Relaxed structures: P63/mcm Ti5Si3(10-10) on P63/mmc Zr(10-11)

2 cells of Ti5Si3(10-10) on 4 of Zr(10-11), with [1-210] along [01-1-1]; the film is strained by +3.9% and −4.0% in the plane and −0.3% along its normal. The learned potential PET-MAD placed the film on the substrate, for up to three pairs of terminations. DFT then relaxed up to 6 Å on each side of the interface, with the rest of the substrate held and the rest of the film rigid, and the same atoms of each slab alone.

The interface (24 Si, 40 Ti and 40 Zr atoms), relaxed in r2SCAN+rVV10:
104
Lattice="-4.8545 5.8546 0 -8.0908 -5.8546 0 0 0 38.4" pbc="T T F"
Zr -8.097 -4.574 7.602
Zr -9.715 1.281 7.602
Zr -6.479 1.281 7.602
Zr -3.242 1.281 7.602
Zr -11.337 -1.343 7.991
Zr -8.101 -1.343 7.991
Zr -4.865 -1.343 7.991
Zr -6.483 4.511 7.991
Zr -9.701 -3.331 9.873
Zr -6.465 -3.331 9.873
Zr -8.083 2.523 9.873
Zr -4.847 2.523 9.873
Zr -9.711 -0.166 10.364
Zr -6.474 -0.166 10.364
Zr -3.238 -0.166 10.364
Zr -4.856 5.689 10.364
Zr -8.091 -2.003 12.396
Zr -4.854 -2.002 12.396
Zr -6.473 3.852 12.396
Zr -3.236 3.852 12.396
Zr -11.327 1.148 12.806
Zr -8.091 1.148 12.806
Zr -4.854 1.148 12.806
Zr -1.618 1.148 12.806
Zr -6.499 -0.701 14.85
Zr -9.762 -0.64 14.826
Zr -4.863 5.266 14.805
Zr -3.198 -0.662 14.933
Zr -6.435 2.518 15.125
Zr -3.126 2.439 15.17
Zr -4.86 -3.331 15.298
Zr -8.01 -3.398 15.392
Zr -8.047 0.734 17.189
Zr -4.932 0.82 17.166
Zr -4.582 3.86 17.399
Zr -9.469 -1.947 17.48
Zr -11.251 0.65 17.745
Zr -6.183 -1.827 17.844
Zr -1.903 0.919 17.753
Zr -7.48 3.564 17.892
Ti -7.95 -3.561 19.67
Ti -3.912 -0.63 19.739
Ti -9.571 2.273 19.674
Ti -5.54 5.189 19.772
Ti -8.75 -0.634 19.996
Ti -6.729 0.837 20.004
Ti -4.765 2.281 20.032
Ti -10.84 -2.114 20.073
Si -11.258 0.396 20.521
Si -2.198 1.266 20.519
Si -6.263 -1.665 20.564
Si -7.258 3.302 20.589
Si -8.836 -2.499 21.886
Si -4.819 0.424 21.913
Si -8.694 1.223 21.89
Si -4.655 4.124 21.935
Ti -8.359 -5.036 22.307
Ti -6.344 -3.57 22.302
Ti -4.329 -2.104 22.329
Ti -2.304 -0.635 22.308
Ti -10.405 -0.672 22.833
Ti -3.087 2.303 22.831
Ti -7.152 -0.607 22.859
Ti -6.357 2.253 22.866
Ti -8.515 -2.813 24.415
Si -5.861 -2.18 24.44
Ti -4.466 0.112 24.429
Si -1.807 0.749 24.435
Si -11.688 0.895 24.434
Ti -9.032 1.528 24.419
Si -7.643 3.826 24.442
Ti -4.989 4.459 24.433
Ti -10.405 -0.674 26.026
Ti -7.14 -0.611 26.027
Ti -6.36 2.253 26.026
Ti -3.094 2.316 26.027
Ti -8.369 -5.032 26.573
Ti -6.344 -3.569 26.567
Ti -4.323 -2.104 26.573
Ti -2.299 -0.642 26.567
Si -8.832 -2.534 26.949
Si -4.786 0.393 26.949
Si -8.714 1.25 26.949
Si -4.669 4.178 26.949
Si -6.267 -1.682 28.325
Si -11.28 0.399 28.324
Si -2.222 1.245 28.325
Si -7.235 3.327 28.324
Ti -8.773 -0.641 28.654
Ti -4.727 2.286 28.654
Ti -10.796 -2.104 28.759
Ti -6.751 0.823 28.759
Ti -7.957 -3.559 29.269
Ti -3.911 -0.632 29.269
Ti -9.588 2.273 29.269
Ti -5.543 5.2 29.269
Ti -11.005 -0.021 30.75
Ti -6.959 2.907 30.75
Ti -6.545 -1.261 30.751
Ti -2.499 1.666 30.751
Si -9.131 -1.905 30.878
Si -8.415 0.624 30.88
Si -5.086 1.022 30.878
Si -4.369 3.551 30.88

The strained slab of P63/mcm Ti5Si3(10-10) alone (24 Si and 40 Ti atoms), relaxed in r2SCAN+rVV10:
64
Lattice="-4.8545 5.8546 0 -8.0908 -5.8546 0 0 0 25.6" pbc="T T F"
Ti -7.976 -3.471 7.246
Ti -3.931 -0.544 7.246
Ti -9.565 2.208 7.246
Ti -5.52 5.136 7.246
Ti -10.793 -2.095 7.634
Ti -6.747 0.832 7.634
Ti -8.771 -0.632 7.683
Ti -4.725 2.295 7.683
Si -6.227 -1.641 7.88
Si -11.314 0.377 7.88
Si -2.182 1.286 7.88
Si -7.269 3.305 7.88
Si -8.854 -2.498 9.43
Si -4.808 0.43 9.43
Si -8.688 1.234 9.429
Si -4.642 4.161 9.429
Ti -8.366 -5.023 9.726
Ti -6.343 -3.559 9.696
Ti -4.321 -2.096 9.726
Ti -2.298 -0.632 9.696
Ti -10.413 -0.636 10.295
Ti -7.128 -0.627 10.295
Ti -6.368 2.291 10.295
Ti -3.083 2.3 10.295
Si -6.836 -4.931 11.887
Ti -8.501 -2.826 11.901
Si -5.85 -2.188 11.887
Si -2.791 -2.004 11.887
Ti -4.456 0.101 11.901
Si -1.805 0.739 11.887
Ti -9.04 1.562 11.901
Ti -4.994 4.489 11.9
Ti -10.403 -0.665 13.484
Ti -7.138 -0.602 13.485
Ti -6.358 2.263 13.484
Ti -3.092 2.325 13.485
Ti -8.366 -5.022 14.031
Ti -6.342 -3.559 14.025
Ti -4.321 -2.095 14.031
Ti -2.297 -0.632 14.025
Si -8.83 -2.525 14.407
Si -4.784 0.403 14.407
Si -8.712 1.26 14.407
Si -4.667 4.187 14.407
Si -6.265 -1.673 15.783
Si -11.278 0.409 15.782
Si -2.22 1.254 15.783
Si -7.232 3.336 15.782
Ti -8.77 -0.632 16.111
Ti -4.725 2.296 16.111
Ti -10.794 -2.095 16.217
Ti -6.749 0.832 16.217
Ti -7.955 -3.55 16.727
Ti -3.909 -0.623 16.727
Ti -9.586 2.282 16.727
Ti -5.541 5.21 16.727
Ti -6.542 -1.252 18.209
Ti -11.002 -0.011 18.208
Ti -2.497 1.675 18.209
Ti -6.957 2.916 18.208
Si -9.129 -1.896 18.336
Si -8.413 0.633 18.338
Si -5.084 1.031 18.336
Si -4.367 3.56 18.338

The interface (24 Si, 40 Ti and 40 Zr atoms), relaxed in r2SCAN+rVV10:
104
Lattice="-4.8545 5.8546 0 -8.0908 -5.8546 0 0 0 38.4" pbc="T T F"
Zr -8.097 -4.574 7.481
Zr -9.715 1.281 7.481
Zr -6.479 1.281 7.481
Zr -3.242 1.281 7.481
Zr -11.337 -1.343 7.869
Zr -8.101 -1.343 7.869
Zr -4.865 -1.343 7.869
Zr -6.483 4.511 7.869
Zr -9.701 -3.331 9.752
Zr -6.465 -3.331 9.752
Zr -8.083 2.523 9.752
Zr -4.847 2.523 9.752
Zr -9.711 -0.166 10.243
Zr -6.474 -0.166 10.243
Zr -3.238 -0.166 10.243
Zr -4.856 5.689 10.243
Zr -8.091 -2.003 12.274
Zr -4.854 -2.002 12.274
Zr -6.473 3.852 12.274
Zr -3.236 3.852 12.274
Zr -11.327 1.148 12.685
Zr -8.091 1.148 12.685
Zr -4.854 1.148 12.685
Zr -1.618 1.148 12.685
Zr -9.736 -0.609 14.654
Zr -4.796 5.234 14.713
Zr -6.49 -0.695 14.809
Zr -3.166 -0.684 14.858
Zr -3.186 2.413 15.014
Zr -8.091 -3.404 15.128
Zr -6.451 2.478 15.065
Zr -4.918 -3.327 15.185
Zr -8.13 0.785 17.14
Zr -4.838 0.711 17.214
Zr -9.624 -2.025 17.271
Zr -4.754 3.777 17.28
Zr -1.487 0.702 17.436
Zr -11.285 0.606 17.463
Zr -6.482 -2.019 17.816
Zr -3.127 -1.979 17.87
Si -9.632 1.792 19.448
Si -8.791 -3.382 19.508
Si -4.861 -0.572 19.595
Si -5.856 4.662 19.552
Ti -9.28 -0.802 19.839
Ti -3.26 3.488 19.825
Ti -7.215 0.536 19.916
Ti -5.382 2.108 19.92
Ti -2.622 0.601 20.376
Ti -7.271 -5.25 20.476
Ti -6.465 -2.449 20.737
Ti -3.252 -2.272 20.78
Ti -9.211 -3.12 22.046
Si -10.837 -0.977 22
Ti -9.463 1.321 22.047
Si -3.779 2.142 22.019
Si -7.834 -0.797 22.064
Ti -5.161 -0.172 22.089
Si -6.78 1.926 22.099
Ti -5.42 4.277 22.054
Ti -7.273 -5.237 23.599
Ti -6.504 -2.388 23.643
Ti -2.46 0.532 23.589
Ti -3.234 -2.329 23.669
Ti -9.335 -0.896 24.202
Ti -7.301 0.567 24.208
Ti -5.257 2.035 24.214
Ti -3.248 3.501 24.17
Si -8.864 -3.408 24.573
Si -4.819 -0.48 24.573
Si -9.773 1.622 24.572
Si -5.728 4.549 24.572
Si -7.343 -1.304 25.958
Si -11.293 -0.481 25.959
Si -3.297 1.623 25.958
Si -7.248 2.447 25.959
Ti -6.892 -3.818 26.32
Ti -4.867 -2.357 26.332
Ti -2.847 -0.891 26.32
Ti -0.822 0.571 26.332
Ti -9.699 -2.321 26.888
Ti -8.935 0.533 26.887
Ti -5.654 0.606 26.888
Ti -4.89 3.46 26.887
Ti -7.036 -1.578 28.437
Ti -11.603 -0.211 28.436
Ti -2.991 1.349 28.437
Ti -7.558 2.717 28.436
Si -8.428 -3.906 28.473
Si -5.353 -3.734 28.473
Si -4.383 -0.979 28.473
Si -1.307 -0.807 28.473
Ti -9.678 -2.335 30.076
Ti -8.946 0.551 30.073
Ti -5.633 0.593 30.076
Ti -4.901 3.479 30.073
Ti -6.892 -3.818 30.576
Ti -2.847 -0.89 30.576
Ti -4.868 -2.353 30.65
Ti -0.822 0.574 30.65
Si -7.33 -1.299 30.966
Si -11.299 -0.482 30.962
Si -3.284 1.629 30.966
Si -7.253 2.446 30.962

The strained slab of P63/mcm Ti5Si3(10-10) alone (24 Si and 40 Ti atoms), relaxed in r2SCAN+rVV10:
64
Lattice="-4.8545 5.8546 0 -8.0908 -5.8546 0 0 0 25.6" pbc="T T F"
Si -8.845 -3.398 7.088
Si -4.8 -0.47 7.088
Si -9.738 1.629 7.088
Si -5.692 4.556 7.088
Ti -7.269 0.579 7.376
Ti -3.223 3.506 7.376
Ti -9.291 -0.885 7.506
Ti -5.246 2.043 7.506
Ti -7.254 -5.24 7.999
Ti -6.475 -2.382 7.997
Ti -3.208 -2.313 7.999
Ti -2.43 0.545 7.997
Ti -9.15 -3.066 9.616
Si -10.871 -0.983 9.573
Si -7.712 -0.786 9.572
Ti -5.104 -0.139 9.616
Ti -9.433 1.296 9.616
Si -6.825 1.944 9.573
Si -3.667 2.141 9.572
Ti -5.388 4.223 9.616
Ti -7.262 -5.239 11.17
Ti -6.466 -2.386 11.17
Ti -3.217 -2.312 11.17
Ti -2.421 0.541 11.17
Ti -9.291 -0.885 11.709
Ti -7.269 0.579 11.733
Ti -5.246 2.042 11.709
Ti -3.223 3.506 11.733
Si -8.837 -3.4 12.108
Si -4.792 -0.473 12.108
Si -9.746 1.629 12.107
Si -5.7 4.557 12.107
Si -7.315 -1.296 13.494
Si -11.266 -0.473 13.494
Si -3.27 1.631 13.494
Si -7.221 2.454 13.494
Ti -6.865 -3.811 13.856
Ti -4.84 -2.349 13.868
Ti -2.82 -0.884 13.856
Ti -0.795 0.578 13.868
Ti -9.672 -2.313 14.423
Ti -8.908 0.54 14.422
Ti -5.626 0.614 14.423
Ti -4.863 3.468 14.422
Si -8.401 -3.898 16.009
Si -5.325 -3.726 16.008
Ti -7.009 -1.57 15.973
Si -4.356 -0.971 16.009
Si -1.28 -0.799 16.008
Ti -11.576 -0.203 15.971
Ti -2.964 1.357 15.973
Ti -7.53 2.724 15.971
Ti -9.651 -2.327 17.612
Ti -8.919 0.559 17.608
Ti -5.605 0.6 17.612
Ti -4.874 3.486 17.608
Ti -6.865 -3.81 18.111
Ti -2.82 -0.883 18.111
Ti -4.84 -2.345 18.186
Ti -0.795 0.582 18.186
Si -7.302 -1.291 18.501
Si -11.271 -0.474 18.497
Si -3.257 1.636 18.501
Si -7.226 2.453 18.497

The interface (24 Si, 40 Ti and 40 Zr atoms), relaxed in r2SCAN+rVV10:
104
Lattice="-4.8545 5.8546 0 -8.0908 -5.8546 0 0 0 38.4" pbc="T T F"
Zr -8.097 -4.574 7.658
Zr -9.715 1.281 7.658
Zr -6.479 1.281 7.658
Zr -3.242 1.281 7.658
Zr -11.337 -1.343 8.046
Zr -8.101 -1.343 8.046
Zr -4.865 -1.343 8.046
Zr -6.483 4.511 8.046
Zr -9.701 -3.331 9.929
Zr -6.465 -3.331 9.929
Zr -8.083 2.523 9.929
Zr -4.847 2.523 9.929
Zr -9.711 -0.166 10.42
Zr -6.474 -0.166 10.42
Zr -3.238 -0.166 10.42
Zr -4.856 5.689 10.42
Zr -8.091 -2.003 12.452
Zr -4.854 -2.002 12.452
Zr -6.473 3.852 12.452
Zr -3.236 3.852 12.452
Zr -11.327 1.148 12.862
Zr -8.091 1.148 12.862
Zr -4.854 1.148 12.862
Zr -1.618 1.148 12.862
Zr -6.478 -0.653 14.807
Zr -3.261 -0.726 14.906
Zr -9.665 -0.568 14.95
Zr -4.774 5.137 14.992
Zr -8.056 -3.398 15.202
Zr -3.241 2.512 15.181
Zr -4.878 -3.393 15.362
Zr -6.567 2.42 15.457
Zr -1.622 0.681 17.17
Zr -4.577 0.803 17.341
Zr -9.79 -2.075 17.508
Zr -6.412 -1.756 17.479
Zr -11.587 0.788 17.847
Zr -8.391 0.765 17.779
Zr -3.149 -2.095 17.927
Zr -4.861 3.935 18.04
Si -8.532 -3.627 19.552
Si -4.693 -0.758 19.647
Si -3.438 2.126 19.552
Si -7.619 -0.947 19.71
Ti -6.212 1.485 19.708
Ti -5.819 -3.151 19.84
Ti -10.341 -1.307 19.841
Ti -1.909 -0.108 19.805
Ti -7.313 -5.234 21.267
Ti -3.253 -2.284 21.271
Ti -8.886 0.693 21.274
Ti -4.834 3.606 21.312
Ti -8.102 -2.284 21.832
Ti -4.054 0.68 21.757
Ti -2.01 2.109 21.81
Ti -6.071 -0.818 21.875
Si -6.534 1.701 22.222
Si -5.636 -3.323 22.303
Si -10.573 -1.239 22.304
Si -1.573 -0.39 22.27
Si -8.125 -4.155 23.596
Si -4.081 -1.198 23.593
Si -8.052 -0.396 23.603
Si -3.974 2.529 23.595
Ti -10.511 0.65 24.021
Ti -8.493 2.126 23.98
Ti -6.468 3.572 23.997
Ti -4.453 5.042 23.993
Ti -5.673 0.63 24.532
Ti -9.706 -2.322 24.566
Ti -6.46 -2.221 24.564
Ti -2.408 0.699 24.559
Ti -7.82 -4.456 26.13
Ti -3.775 -1.528 26.13
Si -11.02 -0.735 26.128
Ti -8.357 -0.098 26.13
Si -10.01 2.04 26.13
Si -6.975 2.193 26.128
Ti -4.311 2.83 26.13
Si -5.965 4.967 26.13
Ti -9.737 -2.313 27.689
Ti -6.44 -2.242 27.689
Ti -5.691 0.615 27.689
Ti -2.395 0.685 27.689
Ti -10.515 0.653 28.277
Ti -8.492 2.116 28.309
Ti -6.469 3.58 28.277
Ti -4.447 5.044 28.309
Si -8.144 -4.123 28.597
Si -4.099 -1.196 28.597
Si -8.033 -0.429 28.597
Si -3.988 2.499 28.597
Si -5.611 -3.329 30.107
Si -10.561 -1.222 30.103
Si -1.566 -0.402 30.107
Si -6.516 1.705 30.103
Ti -6.07 -0.811 30.331
Ti -2.025 2.116 30.331
Ti -8.086 -2.277 30.388
Ti -4.041 0.65 30.388
Ti -7.337 -5.192 30.778
Ti -3.291 -2.265 30.778
Ti -8.838 0.642 30.777
Ti -4.793 3.57 30.777

The strained slab of P63/mcm Ti5Si3(10-10) alone (24 Si and 40 Ti atoms), relaxed in r2SCAN+rVV10:
64
Lattice="-4.8545 5.8546 0 -8.0908 -5.8546 0 0 0 25.6" pbc="T T F"
Si -8.446 -3.538 7.238
Si -7.736 -1.033 7.238
Si -4.4 -0.611 7.238
Si -3.691 1.894 7.238
Ti -5.849 -2.904 7.362
Ti -10.333 -1.666 7.362
Ti -1.804 0.025 7.362
Ti -6.288 1.259 7.362
Ti -7.279 -5.205 8.854
Ti -3.235 -2.278 8.854
Ti -8.903 0.634 8.854
Ti -4.856 3.561 8.854
Ti -6.068 -0.822 9.36
Ti -2.023 2.105 9.359
Ti -8.091 -2.286 9.459
Ti -4.045 0.642 9.459
Si -5.581 -3.326 9.799
Si -10.601 -1.245 9.799
Si -1.535 -0.398 9.798
Si -6.556 1.682 9.798
Si -8.157 -4.181 11.169
Si -4.112 -1.253 11.17
Si -8.025 -0.391 11.169
Si -3.979 2.537 11.17
Ti -6.473 3.569 11.55
Ti -10.518 0.642 11.55
Ti -8.495 2.105 11.55
Ti -4.45 5.033 11.55
Ti -9.711 -2.32 12.114
Ti -6.471 -2.251 12.114
Ti -5.666 0.607 12.114
Ti -2.425 0.676 12.114
Ti -7.823 -4.466 13.689
Ti -3.777 -1.539 13.689
Si -11.023 -0.745 13.688
Ti -8.359 -0.108 13.689
Si -10.012 2.029 13.689
Si -6.977 2.182 13.688
Ti -4.314 2.819 13.689
Si -5.967 4.957 13.689
Ti -9.739 -2.323 15.248
Ti -6.443 -2.252 15.249
Ti -5.694 0.604 15.248
Ti -2.397 0.675 15.249
Ti -10.517 0.642 15.837
Ti -6.472 3.57 15.837
Ti -8.495 2.106 15.869
Ti -4.449 5.033 15.869
Si -8.147 -4.133 16.156
Si -4.101 -1.206 16.156
Si -8.035 -0.439 16.156
Si -3.99 2.488 16.156
Si -5.614 -3.34 17.666
Si -10.564 -1.232 17.662
Si -1.568 -0.412 17.666
Si -6.518 1.695 17.662
Ti -8.089 -2.287 17.948
Ti -6.073 -0.822 17.891
Ti -4.043 0.64 17.948
Ti -2.027 2.106 17.891
Ti -7.339 -5.202 18.337
Ti -3.294 -2.275 18.337
Ti -8.84 0.632 18.337
Ti -4.795 3.559 18.337
